Relaxed structures: amorphous SiO2/HfO2 with an oxide layer of 50% Ho and 50% Sc

Each slab has the added oxide between SiO2 below and HfO2 above. Learned potentials melted, quenched and relaxed it. DFT then relaxed only its middle, for up to 12 steps.

A slab (Hf24Ho4O108Sc4Si24), relaxed in r2SCAN:
164
Lattice="10.5 0 0 0 10.5 0 0 0 29" pbc="T T F"
O 7.549 8.555 5.329
O 9.002 6.321 5.51
O 10.416 8.448 5.465
O 5.518 10.246 5.673
O 6.22 2.295 5.86
Si 8.935 7.883 5.87
O 3.552 1.296 5.97
O 8.865 1.651 6.053
O 2.024 6.709 6.122
O 2.268 9.375 6.082
O 0.997 1.225 6.199
O 8.237 4.099 6.32
O 0.493 4.634 6.268
Si 5.123 1.172 6.35
Si 1.264 8.144 6.369
Si 6.49 9.203 6.407
Si 9.44 5.14 6.538
Si 2.34 0.419 6.604
Si 7.66 2.62 6.572
Si 10.136 1.412 7.023
Si 1.809 5.321 6.989
O 3.163 4.462 7.291
O 5.609 8.139 7.263
O 8.773 8.165 7.478
O 7.305 10.165 7.456
O 9.89 0.076 7.902
O 0.75 8.021 7.918
O 5.156 1.197 7.988
O 9.471 5.821 8.016
O 10.246 2.674 8.052
O 2.434 0.303 8.214
O 7.465 2.416 8.176
Si 8.641 9.618 8.18
O 1.423 5.681 8.542
O 5.323 3.706 8.688
Si 4.047 4.688 8.683
O 4.529 6.225 8.694
Si 0.167 6.698 8.714
Si 5.025 7.752 8.739
Si 6.013 2.256 8.885
O 3.753 8.69 9.155
Si 0.061 2.69 9.629
Si 2.944 10.109 9.568
O 6.291 7.744 9.747
O 8.285 9.476 9.768
O 1.51 2.148 9.952
O 3.323 3.927 9.973
O 3.71 0.944 10.237
O 10.267 7.084 10.241
O 10.383 4.144 10.342
O 9.573 1.672 10.421
O 6.214 1.932 10.426
O 1.734 9.676 10.511
Si 2.977 2.402 10.568
Si 7.221 8.654 10.689
O 6.168 9.464 11.592
O 8.142 7.81 11.737
Si 9.656 7.196 11.751
Si 10.409 4.403 11.941
Si 9.347 1.622 12.001
Si 6.511 2.002 11.999
O 2.993 2.509 12.159
O 7.86 1.098 12.252
O 9.356 5.638 12.272
O 9.558 3.147 12.622
Ho 1.538 9.63 12.551
O 6.696 3.424 12.657
O 1.249 4.668 12.707
O 3.663 9.537 12.708
O 5.368 1.112 12.782
O 0.095 7.968 12.801
Si 5.184 9.945 12.78
O 10.3 0.669 12.903
Sc 2.934 3.902 13.502
Ho 7.997 4.533 13.992
O 3.697 5.767 14.143
O 5.845 9.641 14.256
O 6.343 5.928 14.408
O 4.633 3.262 14.64
Hf 9.527 0.42 14.868
O 0.947 9.922 14.875
O 7.938 1.671 14.966
Ho 6.999 7.869 15.005
Ho 5.533 1.322 15.053
O 1.429 6.487 15.126
O 8.797 6.511 15.086
O 8.796 9.185 15.18
O 1.992 3.363 15.268
Si 3.033 6.727 15.29
Sc 10.359 7.754 15.417
O 3.305 8.325 15.38
Hf 5.115 4.884 15.612
O 9.393 3.913 15.68
O 3.492 0.928 15.886
Sc 0.651 4.726 15.94
O 6.948 4.118 16.294
Hf 2.304 9.782 16.271
O 3.754 6.075 16.596
O 9.816 1.096 16.757
Hf 8.167 2.444 16.901
Hf 2.724 2.542 16.941
Sc 8.377 5.605 17.011
O 6.399 1.264 17.055
O 6.805 7.158 17.09
O 10.287 6.32 17.158
O 0.921 8.583 17.193
O 4.398 3.639 17.315
O 1.239 3.815 17.662
O 1.721 0.772 17.769
O 8.83 3.912 18.232
O 4.285 0.013 18.57
Hf 10.052 0.374 18.742
O 9.111 9.123 18.677
O 8.252 1.278 18.779
Hf 10.435 7.608 18.801
Hf 6.277 0.608 18.903
O 8.593 6.528 19.001
Hf 6.864 7.374 19.054
Hf 10.493 4.045 19.215
O 3.178 2.547 19.279
Hf 4.717 3.913 19.256
Hf 2.732 0.609 19.519
O 5.798 5.712 19.59
O 0.504 2.14 19.727
O 5.922 2.446 19.692
O 0.726 5.863 19.72
O 6.386 9.241 19.665
O 1.045 9.559 19.706
O 4.604 0.57 21.35
O 9.855 0.569 21.341
O 9.851 4.077 21.342
O 9.852 7.569 21.341
O 4.599 4.073 21.352
O 4.601 7.57 21.351
O 1.882 0.565 21.541
O 7.129 0.568 21.542
O 1.879 4.065 21.544
O 7.126 4.069 21.547
O 1.879 7.565 21.546
O 7.128 7.568 21.547
Hf 0.769 2.314 21.826
Hf 6.016 2.317 21.835
Hf 0.766 5.815 21.829
Hf 6.014 5.819 21.837
Hf 0.769 9.314 21.826
Hf 6.017 9.318 21.835
Hf 3.351 0.564 22.933
Hf 8.605 0.566 22.927
Hf 3.35 4.064 22.936
Hf 8.604 4.068 22.929
Hf 3.351 7.564 22.936
Hf 8.605 7.566 22.93
O 4.647 2.318 23.307
O 9.899 2.32 23.296
O 4.645 5.819 23.31
O 9.898 5.82 23.303
O 4.647 9.317 23.307
O 9.899 9.316 23.298
O 2.205 2.313 23.357
O 7.46 2.317 23.357
O 2.204 5.813 23.359
O 7.457 5.818 23.36
O 2.205 9.316 23.357
O 7.459 9.319 23.358

A slab (Hf24Ho4O108Sc4Si24), relaxed in r2SCAN:
164
Lattice="10.5 0 0 0 10.5 0 0 0 29" pbc="T T F"
O 6.747 2.186 5.338
O 5.884 4.93 5.252
O 7.482 9.965 5.404
O 4.007 6.961 5.536
O 6.456 7.503 5.55
O 4.28 2.982 5.7
O 2.08 8.963 5.744
O 2.395 1.121 5.82
Si 5.82 3.424 5.907
O 1.711 3.65 5.904
O 1.597 6.34 5.873
Si 5.43 6.338 5.979
Si 7.099 0.85 6.204
Si 2.645 7.499 6.226
Si 7.484 8.54 6.216
Si 2.865 2.581 6.341
O 9.919 5.189 6.323
O 8.898 7.745 6.262
Si 1.023 4.974 6.515
Si 1.762 10.338 6.574
O 0.201 0.15 6.904
O 5.765 0.5 7.104
O 8.332 1.097 7.224
Si 9.241 6.435 7.152
O 6.34 3.605 7.448
O 5.428 6.012 7.594
O 7.943 5.783 7.844
O 2.886 7.628 7.83
O 7.07 8.876 7.764
O 3.097 2.569 7.94
Si 9.657 0.679 8.034
O 2.472 10.2 8.018
O 1.308 4.886 8.117
Si 6.574 5.019 8.231
O 10.321 6.966 8.274
Si 6.027 9.979 8.354
O 10.076 2.051 8.829
Si 3.154 8.936 8.752
O 4.735 9.194 8.882
O 9.473 9.955 9.086
Si 0.508 5.809 9.197
Si 3.124 2.535 9.545
O 6.754 0.187 9.59
O 6.392 4.929 9.831
O 1.951 1.499 9.975
O 4.606 2.04 10.046
O 9.86 5.117 10.098
Si 0.421 1.878 10.275
O 2.765 3.876 10.323
O 1.562 6.479 10.253
O 2.611 8.807 10.261
Si 9.658 9.807 10.687
Si 1.512 7.909 11.049
O 0.017 8.486 11.049
O 10.429 0.621 11.174
O 4.205 5.84 11.159
Si 6.799 10.298 11.164
O 0.272 3.092 11.305
Si 5.656 5.125 11.26
O 8.293 9.764 11.525
Si 5.095 2.092 11.602
Si 9.98 4.492 11.632
O 5.834 9.128 11.56
O 6.434 1.209 11.9
Sc 2.409 4.958 11.868
O 5.606 3.637 11.992
Ho 4.579 7.685 12.284
O 8.622 4.231 12.409
O 6.353 6.029 12.433
O 3.887 1.662 12.528
O 0.539 5.361 12.469
O 2.166 7.743 12.494
O 2.796 4.046 13.75
Ho 7.115 4.407 13.822
O 4.134 9.204 13.852
O 3.796 6.519 14.051
Ho 2.922 1.748 14.334
Ho 2.383 8.299 14.618
Si 3.629 5.06 14.717
O 10.281 8.931 14.849
O 5.08 4.327 14.967
O 1.63 0.061 15.148
Sc 8.703 7.734 15.15
O 9.774 1.313 15.205
O 4.866 1.071 15.29
Sc 5.262 9.694 15.305
O 7.961 5.849 15.38
O 7.275 2.688 15.548
Si 0.054 10.411 15.518
O 7.362 9.031 15.734
O 2.877 5.505 16.106
Sc 5.347 2.771 16.216
O 3.17 2.745 16.269
O 3.688 8.895 16.385
Hf 8.631 1.933 16.732
O 9.935 10.31 17.116
O 9.183 7.462 17.156
O 9.055 3.86 17.359
Hf 7.936 5.587 17.376
O 6.319 4.308 17.556
O 7.196 0.532 17.674
O 1.357 7.476 17.692
O 1.218 3.93 17.802
O 6.746 7.404 17.806
Hf 8.022 9.08 17.778
O 1.973 0.441 18.027
Hf 2.43 5.664 17.983
Hf 2.667 2.421 18.087
Hf 2.797 8.998 18.122
O 4.683 1.959 18.34
O 3.748 7.082 18.654
O 9.501 1.908 18.788
O 3.603 4.209 18.862
Hf 10.286 3.832 19.143
O 9.239 5.696 19.096
O 4.456 9.547 19.079
Hf 0.242 0.348 19.179
Hf 5.859 0.556 19.237
Hf 10.464 7.376 19.198
Hf 5.513 3.902 19.299
Hf 5.511 7.586 19.328
O 9.422 9.154 19.3
O 1.243 5.742 19.745
O 6.836 9.23 19.688
O 1.317 2.226 19.782
O 6.694 2.306 19.846
O 6.332 5.72 19.801
O 1.419 9.097 19.771
O 0.166 0.478 21.407
O 5.417 0.475 21.409
O 0.162 3.965 21.418
O 5.413 3.964 21.411
O 0.164 7.464 21.407
O 5.415 7.465 21.405
O 2.69 0.468 21.598
O 7.94 0.471 21.606
O 2.686 3.964 21.611
O 7.938 3.968 21.614
O 2.686 7.462 21.596
O 7.937 7.469 21.602
Hf 1.57 2.215 21.897
Hf 6.822 2.219 21.899
Hf 1.57 5.712 21.896
Hf 6.822 5.717 21.894
Hf 1.574 9.216 21.884
Hf 6.825 9.22 21.893
Hf 4.156 0.465 22.989
Hf 9.409 0.469 22.992
Hf 4.157 3.963 22.994
Hf 9.406 3.967 23.001
Hf 4.155 7.462 22.984
Hf 9.406 7.468 22.989
O 0.198 2.215 23.371
O 3.007 2.211 23.423
O 5.446 2.217 23.368
O 8.258 2.217 23.428
O 0.197 5.72 23.368
O 3.008 5.718 23.42
O 5.446 5.716 23.361
O 8.256 5.723 23.422
O 0.198 9.22 23.352
O 3.007 9.213 23.41
O 5.446 9.216 23.356
O 8.259 9.218 23.421

A slab (Hf24Ho4O108Sc4Si24), relaxed in r2SCAN:
164
Lattice="10.5 0 0 0 10.5 0 0 0 29" pbc="T T F"
O 0.84 8.941 5.209
O 9.098 7.178 5.451
O 5.346 7.885 5.528
O 3.725 9.862 5.472
O 8.989 4.465 5.713
O 6.382 10.398 5.662
O 1.665 0.791 5.776
O 8.192 1.866 5.868
O 2.261 3.598 5.94
O 4.191 5.452 5.904
O 6.791 5.821 5.928
Si 2.143 9.735 5.913
Si 9.937 8.491 5.988
Si 5.168 9.394 6.096
O 8.937 9.77 6.077
Si 8.383 5.905 6.198
Si 5.375 6.476 6.326
Si 7.77 0.373 6.376
Si 1.586 2.216 6.538
Si 9.028 3.075 6.565
O 0.037 2.566 6.744
Si 2.922 4.879 6.732
O 1.899 6.135 6.971
O 2.336 8.826 7.274
O 10.449 7.977 7.442
O 5.347 9.317 7.724
O 8.534 5.994 7.823
Si 1.474 7.513 7.75
O 2.355 1.893 7.924
O 5.153 6.781 7.923
O 7.542 0.557 7.972
O 8.458 3.424 8.063
O 3.437 4.273 8.163
Si 5.214 8.133 8.839
Si 8.52 4.809 8.933
Si 2.932 2.97 8.978
O 1.75 7.329 9.309
O 6.743 8.502 9.381
Si 7.387 10.033 9.378
O 7.194 5.005 9.803
O 9.834 4.966 9.826
O 4.061 2.318 9.904
O 1.858 3.696 10.046
O 4.161 8.125 10.023
O 8.919 9.753 9.953
Si 2.758 7.505 10.547
O 6.515 0.138 10.678
O 10.095 7.403 10.839
Si 9.874 5.827 11.192
O 2.945 6.025 11.171
Si 9.399 8.813 11.185
O 1.98 0.812 11.42
Si 2.034 4.654 11.356
Si 7.106 4.912 11.412
O 2.224 8.57 11.626
Sc 3.569 2.022 11.741
O 7.342 3.333 11.765
O 0.632 5.203 11.97
O 5.765 5.507 11.966
O 8.492 5.632 12.005
O 8.116 8.385 12.044
Si 6.065 0.054 12.248
O 10.421 9.652 12.202
Si 1.596 9.974 12.15
O 2.843 3.793 12.441
O 4.501 0.355 12.546
O 7.05 1.085 13.047
Si 6.755 2.694 13.13
O 5.169 2.917 13.194
O 6.159 9.248 13.288
Si 7.381 8.163 13.446
Ho 4.421 5 13.535
O 1.877 10.1 13.762
O 6.822 6.806 14.011
O 7.679 3.353 14.338
O 2.663 5.964 14.436
O 0.879 2.854 14.627
O 8.358 8.761 14.617
Sc 3.854 10.358 14.576
Ho 10.376 9.806 14.691
O 8.777 0.855 15.124
Hf 9.44 2.743 15.196
O 3.75 8.571 15.368
O 5.441 4.762 15.469
Ho 7.418 5.531 15.516
Sc 7.265 10.213 15.54
O 5.505 0.592 15.551
O 3.177 1.569 15.769
Si 1.695 2.158 15.845
O 9.491 4.658 15.768
Hf 2.399 7.194 15.787
O 0.548 8.162 15.851
O 0.617 0.938 16.13
O 1.492 3.128 17.219
O 9.291 2.634 17.317
O 3.621 6.54 17.37
O 6.427 9.743 17.438
O 9.038 9.729 17.399
Hf 5.061 0.926 17.53
Ho 4.98 4.697 17.536
O 1.087 6.245 17.478
O 6.374 6.401 17.452
O 8.985 6.398 17.514
O 6.148 2.723 17.55
Hf 10.147 4.678 17.68
O 3.881 9.789 17.664
Hf 10.256 8.005 17.851
Sc 4.912 8.079 17.883
Hf 10.17 0.823 17.97
O 1.028 9.705 18.008
O 3.454 1.413 18.828
O 8.638 4.471 19.044
Hf 7.444 2.793 19.077
O 3.4 4.526 19.092
Hf 2.345 6.348 19.115
Hf 7.564 6.326 19.087
Hf 7.565 9.739 19.115
Hf 2.221 2.951 19.165
Hf 2.563 9.946 19.153
O 8.613 1.038 19.28
O 8.701 8.074 19.333
O 3.415 8.071 19.395
O 6.085 0.934 19.472
O 0.919 1.218 19.542
O 0.821 4.521 19.511
O 6.195 4.564 19.529
O 6.163 8.051 19.536
O 0.818 7.748 19.578
O 2.025 2.783 21.21
O 7.273 2.794 21.201
O 2.027 6.288 21.208
O 7.277 6.28 21.201
O 2.023 9.785 21.209
O 7.271 9.781 21.201
O 4.747 2.787 21.396
O 9.999 2.787 21.396
O 4.75 6.285 21.394
O 10.002 6.288 21.401
O 4.746 9.787 21.397
O 9.997 9.787 21.395
Hf 0.616 1.036 21.691
Hf 5.863 1.036 21.684
Hf 0.619 4.536 21.692
Hf 5.87 4.536 21.687
Hf 0.618 8.037 21.694
Hf 5.865 8.036 21.683
Hf 3.284 2.784 22.792
Hf 8.531 2.786 22.785
Hf 3.287 6.284 22.79
Hf 8.531 6.284 22.787
Hf 3.281 9.784 22.792
Hf 8.53 9.784 22.784
O 7.24 1.037 23.149
O 1.99 1.035 23.163
O 4.433 1.036 23.216
O 9.68 1.036 23.213
O 1.996 4.537 23.162
O 4.437 4.535 23.214
O 7.243 4.538 23.162
O 9.684 4.534 23.215
O 1.993 8.037 23.165
O 4.435 8.034 23.213
O 7.241 8.033 23.153
O 9.682 8.037 23.217

A slab (Hf24Ho4O108Sc4Si24), relaxed in r2SCAN:
164
Lattice="10.5 0 0 0 10.5 0 0 0 29" pbc="T T F"
O 9.739 0.756 5.254
O 1.187 9.284 5.384
O 9.006 8.667 5.582
O 8.738 3.546 5.681
O 8.251 6.157 5.665
Si 10.173 9.781 5.84
O 2.245 6.961 6.041
O 3.973 8.956 5.983
O 6.047 0.08 6.099
Si 9.345 2.083 6.165
O 5.645 2.652 6.19
O 3.972 4.904 6.19
O 6.487 8.022 6.252
Si 2.411 8.58 6.255
Si 8.047 7.609 6.379
Si 8.325 4.835 6.602
O 3.032 2.526 6.708
Si 5.438 9.182 6.658
O 0.265 2.458 6.831
Si 4.377 3.445 6.822
Si 6.451 1.424 6.902
O 8.058 1.578 7.025
Si 2.793 5.747 6.969
O 1.712 4.614 7.441
O 6.914 4.845 7.449
Si 1.647 2.975 7.463
O 10.213 9.863 7.461
O 9.506 5.06 7.715
O 2.159 9.079 7.791
O 8.411 7.379 7.988
O 3.34 6.514 8.281
O 5.422 9.258 8.301
O 5.941 1.275 8.435
O 4.755 3.789 8.382
O 0.404 7.352 8.384
Si 0.667 8.96 8.405
Si 9.608 6.411 8.613
Si 6.05 4.673 8.83
O 1.731 2.239 8.892
Si 5.166 0.044 9.246
O 3.623 0.532 9.357
O 5.391 5.894 9.649
Si 3.811 6.349 9.81
O 7.229 4.191 9.87
O 0.38 9.524 9.865
Si 2.663 1.587 10.099
O 9.429 6.009 10.152
O 2.773 5.357 10.508
O 3.882 7.825 10.498
O 5.563 9.952 10.719
Si 8.397 4.844 10.783
O 1.567 0.961 11.118
O 3.641 2.43 11.132
O 9.464 3.71 11.133
Si 0.433 10.309 11.27
Si 4.834 8.683 11.514
Ho 1.057 4.972 11.684
O 9.572 0.435 11.895
O 7.784 5.716 12.001
O 5.949 7.608 12.049
O 0.788 9.204 12.387
Si 3.619 2.868 12.713
O 3.933 9.179 12.727
Ho 9.009 2.395 12.853
O 2.225 3.666 12.929
Si 7.02 6.805 12.919
O 1.896 6.427 12.962
O 4.695 4.137 13.128
Sc 2.313 8.291 13.41
O 7.19 3.224 13.54
O 10.116 4.183 13.531
O 7.927 7.878 13.722
Ho 9.544 9.473 13.843
O 3.907 1.834 13.909
Si 6.051 4.16 14.107
O 6.394 5.818 14.15
Ho 2.931 5.193 14.467
O 9.03 0.954 14.566
O 0.874 8.645 14.82
Si 10.046 4.776 15
O 3.27 7.32 15.173
O 0.981 5.503 15.336
O 9.178 6.139 15.319
O 5.557 3.735 15.627
Sc 4.061 2.219 15.872
Sc 7.552 7.306 15.861
O 5.737 8.204 15.905
O 2.594 3.575 15.975
O 9.435 3.677 16.024
O 9.087 8.639 16.018
Hf 0.248 7.342 16.082
Sc 8.82 1.684 16.333
Si 4.377 7.434 16.333
O 4.505 5.931 16.997
O 4.513 0.727 17.258
O 10.202 0.695 17.369
O 7.502 0.346 17.529
O 7.512 5.648 17.524
O 7.549 3.006 17.716
O 0.365 5.679 17.718
O 4.003 8.362 17.663
O 0.411 8.327 17.829
O 4.063 3.245 17.901
Hf 2.115 4.164 17.9
Hf 5.832 4.352 17.899
O 7.43 8.301 17.866
Hf 5.724 9.695 17.95
O 0.432 3.121 18
Hf 9.221 4.359 18.141
Hf 9.181 9.53 18.069
O 2.228 0.639 19.122
O 2.442 5.787 19.061
Hf 3.93 1.658 19.24
Hf 0.474 1.541 19.262
Hf 7.455 1.667 19.339
Hf 7.435 6.898 19.327
Hf 0.568 6.995 19.338
Hf 3.942 7.101 19.326
O 5.662 5.781 19.357
O 5.709 0.491 19.505
O 9.174 0.451 19.618
O 9.158 5.788 19.563
O 2.28 3.092 19.724
O 5.861 3.095 19.68
O 9.237 8.284 19.748
O 5.683 8.359 19.703
O 9.117 3.054 19.75
O 2.237 8.16 19.843
O 0.456 1.899 21.407
O 3.981 1.899 21.409
O 7.468 1.897 21.413
O 0.47 7.149 21.405
O 7.48 7.148 21.407
O 3.99 7.151 21.402
O 0.473 4.425 21.605
O 3.978 4.426 21.606
O 7.474 4.427 21.611
O 0.471 9.677 21.598
O 3.976 9.678 21.596
O 7.474 9.678 21.605
Hf 2.223 3.318 21.89
Hf 5.726 3.313 21.898
Hf 9.22 3.312 21.896
Hf 2.225 8.568 21.882
Hf 5.727 8.564 21.886
Hf 9.222 8.563 21.889
Hf 3.972 0.649 22.991
Hf 7.47 0.65 22.998
Hf 0.467 0.65 22.99
Hf 0.476 5.902 22.991
Hf 3.981 5.904 22.99
Hf 7.479 5.904 22.997
O 2.215 1.948 23.357
O 5.72 1.946 23.375
O 9.214 1.947 23.373
O 2.227 4.762 23.414
O 5.726 4.758 23.422
O 9.229 4.756 23.419
O 2.231 7.202 23.354
O 5.731 7.2 23.366
O 9.227 7.199 23.368
O 2.221 10.009 23.408
O 5.718 10.004 23.413
O 9.223 10.004 23.416

A slab (Hf24Ho4O108Sc4Si24), relaxed in r2SCAN:
164
Lattice="10.5 0 0 0 10.5 0 0 0 29" pbc="T T F"
O 8.508 2.124 5.348
O 0.157 7.94 5.316
O 2.84 7.321 5.399
O 8 7.351 5.359
O 0.565 1.267 5.503
O 2.162 9.77 5.513
O 5.884 2.443 5.588
O 5.411 6.386 5.564
O 3.276 1.653 5.719
O 7.429 4.682 5.717
O 9.048 9.944 5.714
Si 1.643 8.293 5.896
Si 9.534 1 5.981
Si 7.337 3.072 6.022
Si 6.974 6.236 6.035
Si 9.2 8.319 5.965
Si 1.981 0.748 6.128
Si 3.934 6.487 6.258
Si 4.66 1.943 6.538
O 3.195 5.057 6.483
O 4.979 0.571 7.353
O 1.437 8.235 7.493
O 9.583 1.3 7.585
O 7.467 2.858 7.63
O 4.41 3.12 7.627
O 7.012 6.582 7.636
O 9.196 7.953 7.568
O 4.149 7.168 7.699
O 1.915 0.639 7.774
Si 3.121 4.091 7.771
O 1.792 3.168 7.903
O 7.395 0.229 8.2
Si 8.22 1.629 8.388
Si 5.835 0.018 8.606
Si 8.152 7.243 8.597
O 5.519 8.971 8.626
Si 1.863 1.843 8.865
Si 1.509 9 8.902
Si 4.349 7.973 9.047
O 3.31 4.8 9.208
O 9.03 6.002 9.182
O 3 8.758 9.473
O 3.223 1.754 9.707
O 0.34 9.439 9.754
O 0.658 1.98 9.914
O 8.32 2.011 9.932
O 7.512 7.994 9.878
O 4.812 6.773 10.063
O 5.701 0.653 10.152
Si 3.834 5.557 10.51
O 0.248 4.491 10.592
Si 9.382 5.366 10.61
O 8.191 4.377 11.103
Si 0.63 2.996 11.199
O 2.536 6.211 11.222
Si 6.651 8.127 11.225
O 5.16 8.88 11.187
Si 8.336 2.767 11.369
Ho 3.994 2.436 11.483
O 4.609 4.658 11.607
O 9.48 6.65 11.618
Si 5.78 10.362 11.614
O 9.809 2.54 12.049
O 2.025 2.992 11.998
O 7.207 9.536 12.049
O 7.159 2.29 12.327
O 6.702 6.917 12.272
O 5.036 0.758 12.713
Si 2.005 6.382 12.723
O 1.18 7.804 12.763
Si 10.287 6.959 12.97
O 0.662 5.543 13.285
Sc 5.144 6.01 13.323
O 3.159 6.045 13.775
Sc 7.354 8.13 13.999
O 9.333 7.434 14.145
O 5.34 8.134 14.198
Ho 6.59 2.32 14.378
O 5.562 4.349 14.377
O 7.313 9.687 15.193
O 7.274 6.587 15.298
O 3.153 9.815 15.294
Hf 5.163 9.742 15.421
O 0.532 0.059 15.742
O 5.174 1.285 15.688
O 8.151 1.613 15.735
Ho 2.369 5.276 15.806
Sc 9.123 5.869 15.782
O 7.92 4.16 16.006
O 0.611 6.39 16.015
O 4.298 6.122 16.13
Sc 9.071 10.354 16.109
Hf 6.155 5.227 16.162
Si 1.973 10.14 16.303
O 5.207 9.034 17.324
O 2.369 0.874 17.386
Hf 7.864 2.529 17.504
O 2.289 3.578 17.456
O 2.016 8.903 17.454
O 9.684 8.867 17.501
O 5.94 3.657 17.557
O 9.719 3.481 17.747
O 9.229 6.227 17.717
Ho 4.391 2.032 17.783
O 2.439 6.3 17.819
O 6.102 6.321 17.906
Hf 0.517 7.233 17.909
O 9.276 0.963 17.981
Hf 4.304 7.181 17.957
Hf 0.704 2.154 18.122
O 6.47 1.04 18.234
Hf 9.551 9.836 19.23
Hf 5.848 9.91 19.157
O 4.113 0.544 19.346
Hf 2.485 4.715 19.269
Hf 9.291 4.892 19.307
Hf 2.451 9.941 19.268
O 0.793 0.595 19.447
Hf 6.044 4.828 19.364
O 0.636 5.803 19.424
O 4.22 5.846 19.509
O 4.138 3.332 19.645
O 7.73 3.312 19.551
O 4.118 8.516 19.625
O 7.675 9.116 19.612
O 0.905 3.236 19.735
O 0.677 8.528 19.684
O 7.675 5.837 19.867
O 2.446 4.447 21.364
O 9.444 4.448 21.359
O 5.943 4.454 21.361
O 2.447 9.695 21.363
O 5.944 9.703 21.359
O 9.441 9.699 21.36
O 2.444 1.918 21.555
O 5.943 1.926 21.554
O 9.445 1.921 21.555
O 2.444 7.168 21.557
O 5.944 7.176 21.56
O 9.444 7.171 21.55
Hf 0.695 3.035 21.845
Hf 4.193 3.039 21.845
Hf 7.694 3.039 21.842
Hf 0.695 8.284 21.842
Hf 4.192 8.287 21.847
Hf 7.695 8.29 21.843
Hf 2.443 0.449 22.947
Hf 9.442 0.45 22.945
Hf 5.943 0.453 22.944
Hf 2.443 5.699 22.948
Hf 5.943 5.702 22.948
Hf 9.443 5.701 22.942
O 0.694 4.405 23.316
O 4.195 4.406 23.32
O 7.694 4.407 23.316
O 0.692 9.655 23.314
O 4.195 9.656 23.32
O 7.694 9.657 23.318
O 0.694 1.596 23.374
O 4.193 1.598 23.371
O 7.692 1.6 23.369
O 0.691 6.847 23.371
O 4.191 6.848 23.375
O 7.697 6.849 23.37

A slab (Hf24Ho4O108Sc4Si24), relaxed in r2SCAN:
164
Lattice="10.5 0 0 0 10.5 0 0 0 29" pbc="T T F"
O 2.934 7.616 5.151
O 2.021 5.082 5.304
O 2.283 10.496 5.519
O 10.009 3.853 5.67
O 4.697 5.555 5.709
Si 3.159 6.142 5.835
O 1.854 2.555 5.924
O 7.084 4.106 5.925
Si 2.674 8.983 6.033
Si 1.091 3.98 6.103
O 6.705 0.15 6.283
Si 2.622 1.268 6.503
O 4.266 1.364 6.491
Si 8.585 3.684 6.516
O 9.384 10.019 6.48
Si 6.032 5.204 6.599
O 4.204 9.258 6.61
Si 5.177 0.056 6.89
O 8.49 2.088 6.86
O 6.965 6.523 6.853
O 1.292 8.655 6.864
Si 8.154 0.487 7.011
O 9.471 7.399 7.083
Si 10.236 8.835 7.276
O 2.877 6.383 7.422
O 1.141 4.42 7.669
O 8.774 4.814 7.697
Si 8.352 6.4 7.715
O 2.164 1.002 8.063
O 5.543 4.683 8.073
Si 2.068 5.465 8.485
O 5.476 10.496 8.453
O 8.065 0.122 8.589
O 10.206 9.215 8.856
O 10.358 1.38 9.348
O 8.163 6.644 9.297
O 6.262 8.24 9.309
O 3.293 4.948 9.424
Si 9.436 0.034 9.459
Si 4.881 4.701 9.498
Si 1.512 1.149 9.563
O 1.131 6.17 9.593
Si 5.562 9.607 9.801
O 4.944 3.206 10.087
Si 6.847 6.993 10.137
O 2.236 2.485 10.193
O 5.755 5.794 10.315
O 1.556 10.373 10.507
O 4.223 9.022 10.563
O 9.754 4.632 10.711
O 6.436 10.361 10.931
Si 3.668 2.679 10.952
Si 0.288 5.834 10.973
O 9.035 10.22 11.024
O 4.11 1.147 11.322
O 10.202 7.238 11.438
Sc 0.511 8.997 11.591
O 7.871 2.031 11.654
O 7.175 7.432 11.67
Si 7.682 0.448 11.767
Sc 9.467 3.152 11.882
Si 3.875 8.523 12.063
O 3.691 3.527 12.319
O 1.237 5.263 12.255
O 4.647 7.154 12.484
O 2.326 8.413 12.465
O 0.36 1.964 12.591
Si 4.158 0.775 12.867
Si 6.213 6.94 12.894
O 4.394 9.695 13.125
O 6.564 5.368 13.205
O 7.534 0.032 13.338
O 2.683 0.986 13.537
O 0.024 9.304 13.463
O 5.232 1.634 13.691
Sc 5.115 3.808 13.669
O 9.728 4.393 13.697
Si 1.341 1.923 13.833
Si 0.848 4.811 13.757
O 6.52 7.894 14.161
O 1.622 3.454 14.329
Ho 8.606 8.897 14.461
Ho 1.967 9.404 14.492
O 6.988 3.213 14.723
Hf 8.061 5.083 14.841
O 1.289 5.848 14.936
Hf 6.776 1.313 15.034
O 0.911 0.987 15.079
O 9.098 6.77 15.189
O 4.321 4.138 15.398
O 8.537 0.585 15.71
O 6.447 5.843 15.709
O 3.68 8.19 15.813
O 0.371 8.945 16.043
Hf 5.61 7.565 16.184
Sc 0.261 6.951 16.309
O 7.353 8.761 16.418
Hf 10.274 0.403 16.615
O 5.529 1.563 16.571
Ho 2.677 4.88 16.635
O 8.24 4.26 16.727
Ho 5.889 4.122 16.95
O 2.837 10.43 17.387
O 1.973 6.816 17.49
O 4.71 5.981 17.618
O 2.684 3.042 17.716
O 0.423 4.691 17.695
O 0.454 1.622 17.935
Hf 3.104 8.52 17.869
Hf 3.969 1.536 17.982
O 5.179 8.491 18.018
Hf 8.259 8.423 18.124
O 9.804 7.009 18.219
O 7.287 6.547 18.272
O 9.604 9.894 18.298
Hf 8.892 5.118 18.39
O 5.243 3.154 18.81
O 1.311 8.619 19.126
Hf 1.118 3.229 19.211
Hf 1.145 6.494 19.4
Hf 5.593 6.98 19.426
Hf 0.658 0.032 19.607
O 4.649 0.659 19.617
O 2.406 4.907 19.623
O 2.24 1.479 19.733
O 7.268 8.999 19.676
O 7.739 4.25 19.817
O 3.523 7.662 19.781
O 10.222 4.905 20.014
O 10.004 1.588 20.166
Hf 6 3.484 20.599
O 5.06 5.438 20.677
Hf 6 10.217 20.728
O 6.866 1.68 20.93
O 7.48 6.691 21.027
O 5.477 8.155 21.286
O 1.95 9.963 21.284
O 1.585 3.319 21.41
O 1.804 6.579 21.424
O 9.961 9.938 21.408
Hf 3.161 1.327 21.546
Hf 8.767 1.184 21.698
O 4.21 3.145 21.699
Hf 3.104 4.939 21.724
Hf 8.8 5.007 21.664
O 9.847 6.797 21.662
Hf 3.393 8.363 21.733
O 9.456 3.102 21.903
O 4.388 10.287 21.971
Hf 8.463 8.306 22.069
O 7.46 10.1 22.067
O 6.891 4.519 22.444
Hf 6.018 6.383 22.523
O 4.022 6.53 22.784
Hf 0.768 10.036 22.997
Hf 0.592 3.151 23.104
Hf 0.707 6.689 23.123
O 1.981 1.368 23.209
O 9.976 1.186 23.391
O 1.973 4.794 23.432
O 9.997 4.977 23.444
O 2.062 8.415 23.363
O 7.293 7.51 23.474
O 10.034 8.447 23.548
